Relaxed surfaces of CaGaF5 (C2/c)

Miller indices refer to the conventional cell with roughly a = 8.9 Å, b = 6.4 Å, c = 7.5 Å, beta = 115.0°. A slab's termination, or an adsorbate's site, needn't be the most stable one. Unless it was free, the lattice is the bulk crystal's, which may come from another functional.

A (11-2) slab (6 Ca, 30 F and 6 Ga atoms), relaxed in r2SCAN:
42
Lattice="5.4903 0 0 0.8848 10.9309 0 0 0 24.3058" pbc="T T F"
F 5.581 5.758 7.563
F 3.642 8.044 7.779
F 5.471 2.531 8.403
F 2.869 2.661 8.405
F 2.996 0.061 8.63
Ca 1.41 4.356 8.743
F 3.177 5.671 8.841
Ga 4.642 6.822 8.759
F 6.046 8.059 8.916
Ga 4.124 1.455 8.957
Ca 2.341 9.32 9.069
F 5.413 0.182 9.559
F 5.533 5.734 10.107
F 3.738 7.845 10.325
F 3.935 1.861 10.793
F 1.858 3.898 10.98
F 2.012 9.43 11.374
Ca 5.268 0.208 12.029
F 1.568 1.535 12.017
F 4.514 9.68 12.062
Ga 2.874 2.812 12.153
F 2.119 6.874 12.244
Ga 3.317 8.277 12.153
F 4.181 4.089 12.289
Ca 0.48 5.415 12.277
F 4.621 7.125 12.932
F 3.89 1.725 13.326
F 1.813 3.762 13.513
F 2.895 8.709 13.981
F 1.1 10.821 14.199
F 5.825 5.442 14.747
Ca 4.292 7.234 15.237
Ga 1.625 4.169 15.349
F 6.078 8.495 15.389
Ga 1.991 9.732 15.547
F 3.456 10.883 15.465
Ca 4.338 1.268 15.563
F 2.753 5.562 15.676
F 2.879 2.962 15.901
F 0.277 3.093 15.903
F 2.991 8.511 16.526
F 1.052 10.796 16.743

A (11-2) slab with CO added as an adsorbate (1 C, 6 Ca, 30 F, 6 Ga and 1 O atoms), relaxed in r2SCAN with the first 27 atoms held:
44
Lattice="5.4903 0 0 0.8848 10.9309 0 0 0 24.3058" pbc="T T F"
F 5.581 5.758 6.313
F 3.642 8.044 6.529
F 5.471 2.531 7.153
F 2.869 2.661 7.155
F 2.996 0.061 7.38
Ca 1.41 4.356 7.493
Ga 4.642 6.822 7.509
F 3.177 5.671 7.591
Ga 4.124 1.455 7.707
F 6.046 8.059 7.666
Ca 2.341 9.32 7.819
F 5.413 0.182 8.309
F 5.533 5.734 8.857
F 3.738 7.845 9.075
F 3.935 1.861 9.543
F 1.858 3.898 9.73
F 2.012 9.43 10.124
Ca 5.268 0.208 10.779
F 1.568 1.535 10.767
F 4.514 9.68 10.812
Ga 2.874 2.812 10.903
Ga 3.317 8.277 10.903
F 4.181 4.089 11.039
Ca 0.48 5.415 11.027
F 2.119 6.874 10.994
F 4.621 7.125 11.682
F 3.89 1.725 12.076
F 1.817 3.759 12.266
F 2.899 8.718 12.733
F 1.131 10.866 12.946
F 5.807 5.416 13.473
Ca 4.289 7.21 14.013
Ga 1.608 4.159 14.1
F 6.049 8.536 14.063
F 3.467 10.866 14.248
Ca 4.338 1.266 14.309
Ga 1.987 9.733 14.276
F 2.703 5.563 14.48
F 2.872 2.955 14.641
F 0.268 3.091 14.685
F 2.931 8.486 15.282
F 1.04 10.777 15.49
C 5.546 6.935 16.473
O 0.643 7.039 17.423
